Relaxed structures from a DFT study of an O vacancy near the interface of amorphous Al2O3 on amorphous InGaZnO4

They can include metastable forms and reference structures, such as a clean host or a free molecule. Learned potentials proposed many of the starting structures, and made any amorphous part.

A reaction's end (Al52Ga20H2In20O157Zn20, charge +2), relaxed in r2SCAN:
271
Lattice="11 0 0 0 11 0 0 0 25.6374" pbc="T T T"
O 7.599 9.496 0.237
O 0.301 9.934 0.238
Ga 8.31 3.757 0.341
In 2.595 3.973 0.521
O 5.713 7.188 0.641
Zn 3.593 0.563 0.728
Zn 7.005 0.267 0.757
Ga 5.716 5.312 1.088
O 8.986 5.341 1.091
In 3.6 7.534 1.097
In 9.435 9.116 1.073
O 5.907 3.256 1.193
In 10.967 6.167 1.198
O 1.419 7.739 1.15
O 3.864 5.401 1.353
O 9.112 2.676 1.629
O 3.355 9.84 1.634
O 3.128 2.233 1.67
Zn 0.015 2.917 1.669
O 0.427 0.988 1.76
Zn 1.476 9.67 1.847
O 0.949 4.504 2.197
O 5.826 0.326 2.39
O 8.769 10.653 2.448
O 9.648 7.568 2.548
Ga 5.791 2.16 2.599
O 6.414 5.593 2.871
Zn 8.455 5.844 2.941
Ga 10.345 0.347 3.086
O 4.32 7.726 3.102
Ga 2.858 2.073 3.462
Zn 8.855 2.924 3.52
O 0.377 9.764 3.481
In 4.272 9.918 3.524
O 1.044 6.747 3.731
O 7.158 2.151 3.845
O 4.601 2.752 3.913
Zn 4.975 4.763 3.964
Ga 1.337 4.907 3.992
Ga 10.732 8.019 3.985
In 7.362 10.978 4.149
O 2.942 0.433 4.238
O 9.371 4.6 4.256
Zn 2.872 7.16 4.262
In 6.055 7.372 4.292
O 1.621 3.044 4.352
O 10.09 1.505 4.492
O 6.021 9.438 4.51
O 3.2 5.233 4.601
O 7.948 6.96 5.002
Zn 1.578 10.248 4.996
O 2.937 8.889 5.097
Ga 5.737 2.506 5.509
O 6.172 4.319 5.534
O 8.756 10.118 5.478
Zn 0.126 2.967 5.633
O 10.669 8.197 5.788
O 0.845 4.932 5.926
In 8.284 5.051 5.946
O 6.614 0.986 5.975
O 5.058 6.871 6.115
In 2.795 4.123 6.424
In 9.743 0.59 6.5
O 4.164 2.435 6.612
In 8.661 8.304 6.588
Zn 0.282 6.571 6.719
O 0.808 10.82 6.685
In 3.878 8.348 6.892
Zn 2.773 0.974 6.985
O 9.725 2.674 7.03
O 1.516 2.55 7.137
Zn 5.659 5.431 7.332
O 4.161 10.446 7.27
O 9.4 6.363 7.373
O 1.76 7.72 7.535
In 6.338 10.888 7.67
O 7.432 4.476 7.781
O 7.01 8.883 7.77
Ga 0.776 9.308 7.764
O 4.01 4.574 8.127
O 8.403 0.489 8.178
In 8.062 2.619 8.513
O 10.063 9.141 8.494
Ga 4.36 2.729 8.588
O 6.043 1.946 8.685
In 0.224 3.08 8.704
Zn 8.54 5.569 8.985
O 4.161 8.372 9.025
O 3.284 1.187 9.06
O 5.896 6.155 9.233
O 1.911 9.795 9.247
Ga 3.841 10.275 9.165
Zn 2.235 7.719 9.51
O 10.881 1.218 9.58
O 9.472 3.901 9.619
In 6.263 8.191 9.588
O 5.646 10.433 9.834
O 1.713 3.936 9.887
In 9.297 0.029 10.041
Zn 1.59 0.544 9.985
Ga 9.904 8.001 9.971
Ga 4.556 5.287 10.134
O 0.405 7.019 10.132
O 8.264 7.14 10.14
O 4.41 3.424 10.45
Zn 6.085 1.347 10.562
O 8.035 1.639 10.612
O 3.084 6.406 10.694
Ga 2.734 3.006 11.193
O 9.723 9.392 11.233
In 1.081 5.437 11.27
O 2.146 1.332 11.626
In 9.296 2.956 11.639
Zn 7.417 6.343 11.797
O 3.347 9.323 11.772
O 5.332 5.908 11.896
Ga 4.184 7.505 11.879
O 5.886 8.45 11.922
O 0.152 3.589 12.08
O 8.065 4.577 12.238
Zn 5.014 10.277 12.235
O 5.254 1.155 12.25
O 10.026 1.074 12.682
O 2.607 4.178 12.655
Ga 0.872 1.108 12.93
Ga 9.786 8.843 13.001
O 8.272 7.69 13.146
Zn 4.208 5.005 13.303
O 0.553 5.693 13.287
Ga 2.279 9.083 13.293
O 0.533 8.252 13.375
O 3.304 7.344 13.469
Al 1.003 4.002 13.641
Ga 5.864 1.964 13.723
Al 7.342 4.144 13.746
Ga 6.682 8.416 13.726
O 5.62 3.78 13.792
O 7.748 2.385 13.941
O 1.446 10.663 13.894
H 9.665 4.569 13.991
O 6.282 10.173 14.035
O 1.187 2.344 14.175
H 9.661 4.067 14.549
Al 0.658 6.865 14.528
O 9.458 9.858 14.494
In 9.193 0.958 14.652
O 7.391 5.498 14.898
O 3.105 9.249 15.086
O 5.761 7.578 15.214
O 4.125 5.688 15.278
Al 3.634 7.525 15.291
O 5.314 1.394 15.414
O 0.94 4.36 15.514
O 10.188 7.11 15.47
Al 1.872 10.402 15.646
O 1.986 6.783 15.653
Al 6.174 10.856 15.652
Al 5.798 5.692 15.8
Al 1.363 2.557 15.934
O 3.103 3.33 15.89
Al 8.625 6.381 15.928
Al 9.84 8.861 15.915
Al 2.54 5.045 16.016
O 10.344 2.125 16.056
O 7.822 0.227 16.208
O 8.22 8.141 16.319
O 2.026 0.974 16.372
O 0.398 9.604 16.401
Al 4.589 2.685 16.468
O 5.693 4.081 16.712
O 5.542 9.69 16.786
O 8.842 4.92 16.944
Al 6.549 8.175 16.926
Al 9.464 3.269 16.995
O 7.819 2.661 17.348
O 6.69 6.306 17.331
O 3.984 7.638 17.271
Al 7.17 4.299 17.634
O 2.697 10.12 17.697
Al 7.828 0.977 17.817
O 2.574 5.204 17.805
Al 4.188 9.294 17.84
O 4.219 1.871 17.979
O 1.346 2.636 18.056
Al 0.951 9.521 18.126
Al 2.541 1 18.166
Al 2.796 6.857 18.34
O 1.373 7.84 18.514
O 6.41 0.413 18.664
O 9.342 0.713 18.71
O 9.994 3.309 18.663
Al 1.36 4.31 18.73
O 6.804 8.438 18.702
O 10.245 9.011 18.707
O 0.869 0.205 18.882
Al 10.861 1.773 18.922
O 0.111 5.544 18.87
Al 7.242 6.73 19.143
O 7.483 4.692 19.331
O 8.991 6.697 19.265
Al 10.737 7.31 19.267
Al 9.452 4.916 19.371
Al 5.063 1.433 19.527
O 4.568 9.282 19.621
Al 9.503 10.237 19.715
Al 6.384 9.894 19.822
O 3.276 0.809 19.946
O 3.483 6.7 19.966
O 5.969 6.336 20.325
O 2 4.208 20.401
O 5.978 2.746 20.462
O 7.997 10.17 20.532
O 0.503 1.909 20.582
Al 1.042 0.157 20.787
Al 6.155 4.575 20.819
Al 4.883 7.719 20.753
O 2.048 9.668 20.832
O 5.547 0.291 20.912
O 0.145 7.356 20.995
Al 3.758 10.361 21.01
O 9.809 4.653 21.064
Al 3.017 5.479 21.144
O 10.456 10.416 21.139
O 6.252 8.723 21.438
Al 1.391 2.998 21.573
O 4.426 4.544 21.679
Al 6.602 1.61 21.844
Al 1.664 8.133 21.797
Al 0.104 5.748 21.931
O 3.665 8.29 21.997
O 1.893 6.289 22.223
Al 7.607 9.594 22.166
O 8.263 2.321 22.273
O 7.195 4.85 22.314
Al 8.844 4.155 22.464
O 1.079 0.4 22.587
O 2.758 2.421 22.556
O 0.568 4.021 22.703
O 3.894 10.889 22.811
Al 10.629 10.234 22.921
O 7.003 0.083 23.022
Al 4.19 3.353 22.973
O 9.082 9.067 23.012
O 5.639 2.366 23.16
O 9.826 5.932 23.175
O 0.763 8.811 23.284
Al 2.526 0.828 23.372
O 5.033 6.451 23.548
Al 4.173 7.932 23.643
Al 6.584 5.773 23.72
Al 9.301 7.463 23.813
Al 5.38 10.834 23.796
Al 8.726 1.709 23.896
O 10.033 0.539 24.2
O 9.346 3.528 24.206
O 7.593 7.172 24.202
O 5.403 9.121 24.258
Al 0.121 3.969 24.377
O 4.104 3.491 24.727
O 2.858 8.075 24.776
O 2.185 0.558 25.029
Al 1.069 8.398 25.036
Al 5.752 2.645 25.057
O 6.717 4.614 25.093
O 7.537 1.956 25.209
O 1.022 5.186 25.247
Al 6.592 8.235 25.225
O 5.235 0.817 25.277
O 10.284 7.683 25.273
O 0.611 2.603 25.371
Al 0.473 0.77 25.533

A reaction's end (Al52Ga20H2In20O157Zn20, charge +2), relaxed in r2SCAN:
271
Lattice="11 0 0 0 11 0 0 0 25.6374" pbc="T T T"
O 7.594 9.489 0.223
O 0.296 9.92 0.236
Ga 8.311 3.755 0.327
In 2.593 3.956 0.511
O 5.707 7.181 0.639
Zn 6.998 0.265 0.728
Zn 3.59 0.545 0.71
Ga 5.709 5.302 1.08
O 8.979 5.336 1.092
In 3.589 7.518 1.094
O 1.407 7.727 1.146
In 9.429 9.097 1.057
O 5.887 3.243 1.182
In 10.962 6.152 1.19
O 3.856 5.386 1.345
O 9.105 2.668 1.617
O 3.349 9.821 1.618
O 3.113 2.212 1.659
Zn 0.007 2.899 1.655
O 0.424 0.973 1.752
Zn 1.47 9.655 1.85
O 0.942 4.481 2.192
O 5.823 0.306 2.367
O 8.773 10.633 2.442
O 9.637 7.557 2.541
Ga 5.784 2.139 2.583
O 6.398 5.577 2.87
Zn 8.443 5.83 2.942
Ga 10.349 0.325 3.08
O 4.294 7.709 3.104
Ga 2.839 2.041 3.451
Zn 8.845 2.903 3.509
O 0.378 9.745 3.492
In 4.26 9.895 3.514
O 1.028 6.727 3.724
O 7.149 2.124 3.834
O 4.587 2.715 3.901
Zn 4.961 4.73 3.952
Ga 1.326 4.886 3.986
Ga 10.718 8.001 3.984
In 7.355 10.948 4.128
O 2.912 0.39 4.204
O 9.348 4.577 4.258
Zn 2.852 7.14 4.269
In 6.027 7.346 4.298
O 1.623 3.021 4.369
O 10.09 1.485 4.486
O 6.01 9.414 4.494
O 3.189 5.212 4.589
O 7.922 6.931 5.007
Zn 1.573 10.215 5.022
O 2.925 8.854 5.131
Ga 5.713 2.465 5.499
O 6.143 4.281 5.532
O 8.745 10.079 5.464
Zn 0.114 2.956 5.649
O 10.647 8.16 5.79
O 0.831 4.913 5.917
In 8.257 5.022 5.946
O 6.59 0.941 5.954
O 5.043 6.85 6.129
In 2.78 4.082 6.402
In 9.738 0.559 6.471
O 4.138 2.378 6.604
In 8.643 8.269 6.587
Zn 0.257 6.543 6.724
O 0.799 10.779 6.72
In 3.846 8.303 6.929
Zn 2.733 0.945 7.05
O 9.725 2.632 7.04
O 1.497 2.534 7.17
Zn 5.629 5.389 7.33
O 4.127 10.414 7.308
O 9.374 6.33 7.386
O 1.716 7.684 7.604
In 6.31 10.854 7.658
O 7.413 4.428 7.776
O 7.005 8.861 7.786
Ga 0.774 9.294 7.84
O 8.4 0.435 8.145
O 3.975 4.539 8.1
In 8.056 2.564 8.49
O 6.035 1.893 8.649
Ga 4.358 2.708 8.564
O 10.076 9.072 8.583
In 0.218 3.048 8.753
Zn 8.5 5.528 8.995
O 4.149 8.333 9.05
O 3.273 1.172 9.113
O 5.902 6.117 9.224
Ga 3.818 10.232 9.203
O 1.898 9.771 9.319
O 10.877 1.18 9.634
O 9.425 3.839 9.631
Zn 2.191 7.622 9.568
In 6.26 8.151 9.596
O 5.619 10.404 9.873
O 1.637 3.883 10.013
In 9.302 10.937 9.986
Zn 1.591 0.527 10.081
Ga 9.941 7.909 10.062
Ga 4.595 5.275 10.194
O 8.266 7.095 10.172
O 4.474 3.403 10.406
O 0.423 6.917 10.36
Zn 6.063 1.336 10.542
O 8.016 1.538 10.596
O 3.127 6.388 10.734
Ga 2.816 2.99 11.206
O 9.719 9.352 11.267
In 9.21 2.901 11.625
In 1.153 5.321 11.553
O 2.119 1.372 11.71
Zn 7.439 6.316 11.846
O 3.354 9.322 11.779
O 5.382 5.923 11.921
Ga 4.195 7.5 11.906
O 5.886 8.472 11.953
O 5.162 1.192 12.217
Zn 5.038 10.295 12.167
O 10.976 3.592 12.308
O 8.079 4.563 12.298
O 2.714 4.197 12.58
O 10.014 1.061 12.729
Ga 0.846 1.213 13.006
Ga 9.789 8.816 13.026
O 8.274 7.68 13.182
Zn 4.219 5.024 13.342
Ga 2.287 9.122 13.284
O 0.561 8.243 13.365
O 3.297 7.326 13.49
O 0.557 5.595 13.619
Ga 5.776 2.031 13.67
Ga 6.691 8.452 13.732
O 7.658 2.321 13.816
Al 7.43 4.131 13.837
O 5.663 3.851 13.898
O 1.477 10.724 13.901
O 6.341 10.23 14.04
Al 0.159 3.965 14.056
O 0.964 2.399 14.415
In 8.923 0.823 14.529
O 9.481 9.825 14.518
Al 0.661 6.972 14.606
H 9.56 3.878 14.751
O 7.459 5.51 14.973
O 3.112 9.242 15.071
O 5.772 7.615 15.21
Al 3.665 7.535 15.306
O 5.275 1.44 15.377
H 10.887 1.859 15.374
O 4.149 5.73 15.353
O 10.214 7.204 15.563
Al 1.925 10.422 15.635
O 1.98 6.775 15.708
Al 6.108 10.897 15.661
O 3.173 3.455 15.829
Al 5.841 5.716 15.827
O 0.656 4.167 16.049
Al 8.637 6.473 15.991
Al 9.851 8.937 16.013
O 10.201 1.795 16.094
Al 1.665 2.592 16.094
Al 2.543 5.115 16.082
O 7.753 0.247 16.214
O 2.24 0.981 16.323
O 8.217 8.229 16.337
O 0.451 9.666 16.387
Al 4.664 2.755 16.454
Al 9.816 3.52 16.693
O 5.789 4.101 16.744
O 5.501 9.721 16.791
Al 6.55 8.233 16.923
O 8.953 5.085 17.07
O 8.093 2.767 17.21
O 6.715 6.382 17.325
O 3.96 7.643 17.286
Al 7.324 4.296 17.596
O 2.725 10.137 17.702
Al 7.913 1.108 17.759
O 2.534 5.202 17.846
O 4.29 1.931 17.949
Al 4.188 9.28 17.874
O 1.517 2.558 18.036
Al 0.981 9.564 18.111
Al 2.639 0.998 18.186
Al 2.761 6.865 18.363
O 10.307 3.435 18.477
O 1.381 7.909 18.543
O 6.499 0.518 18.638
O 10.222 9.078 18.618
O 9.376 0.795 18.721
Al 1.196 4.298 18.665
O 6.786 8.493 18.695
O 0.901 0.211 18.872
Al 10.918 1.782 18.857
O 0.115 5.689 18.87
Al 7.236 6.779 19.131
O 7.528 4.706 19.299
Al 9.466 5.007 19.267
O 8.972 6.793 19.306
Al 10.719 7.401 19.28
Al 5.136 1.488 19.495
O 4.578 9.313 19.637
Al 9.504 10.29 19.686
Al 6.404 9.947 19.803
O 3.352 0.85 19.908
O 3.487 6.721 19.962
O 5.976 6.354 20.308
O 1.918 4.226 20.35
O 0.497 1.914 20.54
O 6.021 2.781 20.453
O 8.012 10.191 20.52
Al 1.027 0.168 20.782
Al 6.173 4.598 20.797
Al 4.886 7.734 20.764
O 2.084 9.718 20.844
O 5.586 0.325 20.881
O 9.817 4.661 20.97
O 0.141 7.433 21.002
Al 3.788 10.421 20.987
Al 2.987 5.465 21.086
O 10.464 10.397 21.114
O 6.255 8.745 21.436
Al 1.362 3.016 21.54
O 4.409 4.549 21.634
Al 6.625 1.637 21.84
Al 1.686 8.154 21.794
Al 0.093 5.768 21.861
O 3.657 8.269 22.008
O 1.872 6.279 22.178
Al 7.615 9.608 22.152
O 8.289 2.333 22.261
O 7.21 4.857 22.293
Al 8.883 4.187 22.418
O 2.74 2.444 22.528
O 1.059 0.432 22.574
O 0.51 4.011 22.675
O 3.904 10.923 22.782
Al 4.183 3.37 22.945
Al 10.629 10.235 22.909
O 7.001 0.091 23.011
O 9.085 9.073 23
O 5.643 2.395 23.139
O 9.795 5.937 23.096
O 0.782 8.834 23.281
Al 2.519 0.847 23.35
O 5.043 6.433 23.546
Al 4.171 7.907 23.645
Al 6.598 5.762 23.709
Al 9.296 7.459 23.783
Al 5.38 10.827 23.78
Al 8.74 1.73 23.889
O 10.031 0.538 24.195
O 9.345 3.544 24.205
O 7.595 7.167 24.198
O 5.389 9.115 24.252
Al 0.125 3.951 24.363
O 4.091 3.486 24.705
O 2.852 8.043 24.773
O 2.184 0.542 25.005
Al 5.747 2.65 25.037
Al 1.066 8.388 25.027
O 6.713 4.606 25.088
O 7.535 1.957 25.193
O 1.016 5.171 25.237
O 10.285 7.664 25.244
Al 6.585 8.226 25.216
O 5.23 0.818 25.255
O 0.615 2.587 25.359
Al 0.473 0.753 25.522

A reaction's end (Al52Ga20H2In20O157Zn20, charge +2), relaxed in r2SCAN:
271
Lattice="11 0 0 0 11 0 0 0 25.6374" pbc="T T T"
O 7.565 9.474 0.246
O 0.285 9.921 0.226
Ga 8.302 3.727 0.315
In 2.575 3.957 0.503
O 5.679 7.173 0.637
Zn 3.579 0.563 0.722
Zn 6.985 0.255 0.756
In 9.412 9.108 1.047
Ga 5.698 5.297 1.063
O 8.955 5.323 1.06
In 3.573 7.504 1.123
O 5.868 3.251 1.177
In 10.934 6.15 1.165
O 1.397 7.728 1.165
O 3.846 5.372 1.367
O 9.11 2.669 1.626
O 0.415 0.981 1.745
O 3.114 2.217 1.694
Zn 0.015 2.918 1.667
O 3.305 9.896 1.711
Zn 1.435 9.665 1.834
O 0.925 4.527 2.188
O 5.8 0.328 2.413
O 8.724 10.658 2.413
O 9.617 7.55 2.525
Ga 5.75 2.167 2.582
O 6.395 5.61 2.851
Zn 8.421 5.83 2.898
Ga 10.298 0.358 3.044
O 4.291 7.743 3.116
Ga 2.838 2.087 3.482
Zn 8.843 2.951 3.507
O 0.32 9.762 3.456
In 4.222 9.944 3.575
O 7.13 2.194 3.823
O 1.046 6.766 3.766
O 4.583 2.767 3.914
Zn 4.953 4.781 3.93
Ga 1.321 4.926 3.987
Ga 10.688 7.999 3.96
In 7.325 10.985 4.12
O 9.368 4.633 4.234
O 1.56 3.061 4.296
Zn 2.874 7.165 4.314
In 6.036 7.394 4.286
O 2.905 0.51 4.449
O 10.057 1.515 4.453
O 3.188 5.231 4.603
O 5.968 9.463 4.556
O 7.922 6.995 5.006
Zn 1.461 10.168 4.998
O 2.917 8.922 5.113
O 8.723 10.111 5.43
Ga 5.808 2.563 5.464
O 6.193 4.384 5.499
Zn 0.155 2.962 5.63
O 10.65 8.211 5.758
O 6.635 1.012 5.942
In 8.303 5.096 5.932
O 0.859 4.951 5.96
O 5.011 6.929 6.107
In 9.717 0.596 6.426
In 2.809 4.178 6.464
Zn 2.885 1.013 6.553
O 4.24 2.495 6.594
In 8.652 8.323 6.574
Zn 0.304 6.622 6.713
O 0.728 10.816 6.661
In 3.884 8.436 6.911
O 9.781 2.67 7.014
O 1.6 2.495 7.066
Zn 5.684 5.498 7.302
O 4.129 10.581 7.28
O 9.414 6.403 7.368
O 1.756 7.804 7.561
In 6.371 10.928 7.647
O 7.45 4.501 7.762
O 7.023 8.921 7.774
Ga 0.785 9.392 7.824
O 8.435 0.508 8.127
O 4.069 4.625 8.097
In 8.111 2.642 8.488
Ga 4.452 2.773 8.525
O 6.111 1.947 8.635
O 10.082 9.171 8.563
In 0.291 3.015 8.667
Zn 8.567 5.586 8.972
O 4.174 8.497 9.021
O 5.94 6.249 9.194
Ga 3.861 10.43 9.165
O 1.945 9.883 9.273
O 3.388 1.344 9.37
Zn 2.302 7.818 9.53
O 10.9 1.211 9.621
O 9.515 3.898 9.569
In 6.272 8.27 9.613
O 1.865 3.861 9.746
O 5.689 10.487 9.806
Ga 9.951 8.001 10.023
In 9.307 10.992 9.965
Zn 1.569 0.525 10.144
Ga 4.678 5.331 10.15
O 0.49 7.066 10.178
O 8.318 7.14 10.163
O 4.628 3.478 10.381
Zn 6.119 1.377 10.549
O 8.077 1.615 10.596
O 3.166 6.443 10.656
Ga 2.956 2.827 10.964
In 1.252 5.403 11.101
O 9.765 9.419 11.261
In 9.319 2.961 11.611
O 2.119 1.36 11.753
O 0.207 3.659 11.828
Zn 7.469 6.347 11.814
O 5.404 5.955 11.894
Ga 4.214 7.524 11.917
O 5.87 8.523 11.923
O 3.32 9.302 11.859
O 5.217 1.2 12.223
O 8.116 4.574 12.261
Zn 4.974 10.32 12.305
O 2.769 4.096 12.413
O 10.06 1.215 12.795
Ga 9.767 8.852 13.019
Ga 0.884 1.12 13.092
O 8.243 7.723 13.142
Al 1.207 3.875 13.242
Zn 4.178 5.088 13.34
O 0.521 8.169 13.339
Ga 2.229 9.046 13.333
O 0.764 5.511 13.452
O 3.337 7.195 13.488
Ga 5.82 2.006 13.712
Al 7.336 4.149 13.749
Ga 6.652 8.438 13.743
O 5.597 3.832 13.779
O 7.699 2.386 13.935
O 1.427 10.642 13.973
O 6.223 10.193 14.06
H 9.847 4.466 14.188
O 1.145 2.522 14.258
H 9.727 3.792 14.491
Al 0.633 6.823 14.528
O 9.48 9.885 14.494
In 9.15 0.995 14.724
O 7.409 5.483 14.918
O 3.042 9.134 15.078
O 5.745 7.566 15.207
Al 3.611 7.434 15.338
O 5.251 1.424 15.389
O 4.106 5.644 15.4
O 10.146 7.114 15.419
O 1.918 6.676 15.691
Al 1.903 10.345 15.73
Al 6.124 10.896 15.681
Al 5.806 5.657 15.839
O 3.005 3.369 15.878
Al 9.834 8.871 15.912
Al 8.587 6.413 15.97
O 10.413 1.979 16.123
Al 1.314 2.493 16.07
O 7.782 0.24 16.211
Al 2.437 5.02 16.195
O 2.114 0.951 16.34
O 8.209 8.187 16.308
O 0.396 9.569 16.42
Al 4.537 2.721 16.457
O 0.652 4.197 16.49
O 5.764 4.026 16.72
O 5.494 9.696 16.786
Al 9.883 3.486 16.907
Al 6.536 8.197 16.914
O 8.906 4.997 16.992
O 8.101 2.694 17.275
O 6.713 6.34 17.302
O 3.936 7.615 17.293
Al 7.303 4.205 17.59
O 2.68 10.087 17.657
Al 7.907 1.044 17.8
O 2.598 5.183 17.939
Al 4.169 9.261 17.867
O 4.242 1.872 17.954
Al 2.572 0.979 18.193
O 1.448 2.464 18.171
Al 0.925 9.498 18.152
Al 2.772 6.844 18.415
O 6.47 0.457 18.645
Al 1.152 4.265 18.573
O 1.37 7.856 18.582
O 10.219 3.381 18.67
O 6.775 8.447 18.687
O 10.206 9.005 18.701
O 9.363 0.726 18.759
O 0.868 0.127 18.936
Al 10.898 1.729 18.948
O 0.061 5.644 18.889
Al 7.212 6.727 19.123
O 7.497 4.661 19.294
Al 10.695 7.34 19.321
Al 9.437 4.959 19.373
O 8.936 6.735 19.352
Al 5.093 1.427 19.497
O 4.564 9.27 19.634
Al 9.495 10.232 19.73
Al 6.388 9.897 19.808
O 3.335 0.771 19.914
O 3.474 6.715 20.018
O 1.865 4.213 20.346
O 5.953 6.312 20.305
O 5.983 2.736 20.453
O 7.988 10.15 20.54
O 0.46 1.833 20.638
Al 1.001 0.1 20.833
Al 6.14 4.557 20.79
Al 4.876 7.694 20.789
O 5.574 0.278 20.899
O 2.057 9.657 20.869
O 0.119 7.369 21.043
Al 3.764 10.35 21.012
O 9.784 4.642 21.061
Al 2.954 5.421 21.086
O 10.431 10.345 21.173
Al 1.351 2.997 21.529
O 6.247 8.699 21.451
O 4.385 4.512 21.639
Al 6.593 1.599 21.832
Al 1.668 8.104 21.813
Al 0.096 5.723 21.918
O 3.66 8.288 22.028
O 1.884 6.257 22.214
Al 7.598 9.575 22.17
O 8.248 2.303 22.269
O 7.175 4.828 22.298
O 2.72 2.398 22.521
Al 8.829 4.132 22.454
O 1.053 0.336 22.635
O 0.542 3.994 22.696
O 3.897 10.9 22.807
Al 4.156 3.329 22.941
O 7.005 0.073 23.036
O 9.058 9.041 23.043
Al 10.61 10.184 22.952
O 5.616 2.35 23.148
O 9.82 5.893 23.187
O 0.754 8.766 23.305
Al 2.509 0.817 23.364
O 5.021 6.431 23.55
Al 6.57 5.749 23.701
Al 4.162 7.913 23.66
Al 9.288 7.426 23.811
Al 5.375 10.824 23.796
Al 8.695 1.675 23.887
O 10.005 0.518 24.22
O 9.326 3.5 24.205
O 7.579 7.139 24.211
O 5.388 9.111 24.263
Al 0.1 3.963 24.362
O 4.069 3.466 24.705
O 2.859 8.066 24.811
O 2.179 0.561 25.031
Al 5.731 2.642 25.036
Al 1.062 8.374 25.042
O 6.69 4.586 25.074
O 7.516 1.945 25.211
O 1.01 5.18 25.231
Al 6.572 8.21 25.218
O 5.226 0.805 25.284
O 10.266 7.663 25.277
O 0.607 2.605 25.37
Al 0.459 0.766 25.515
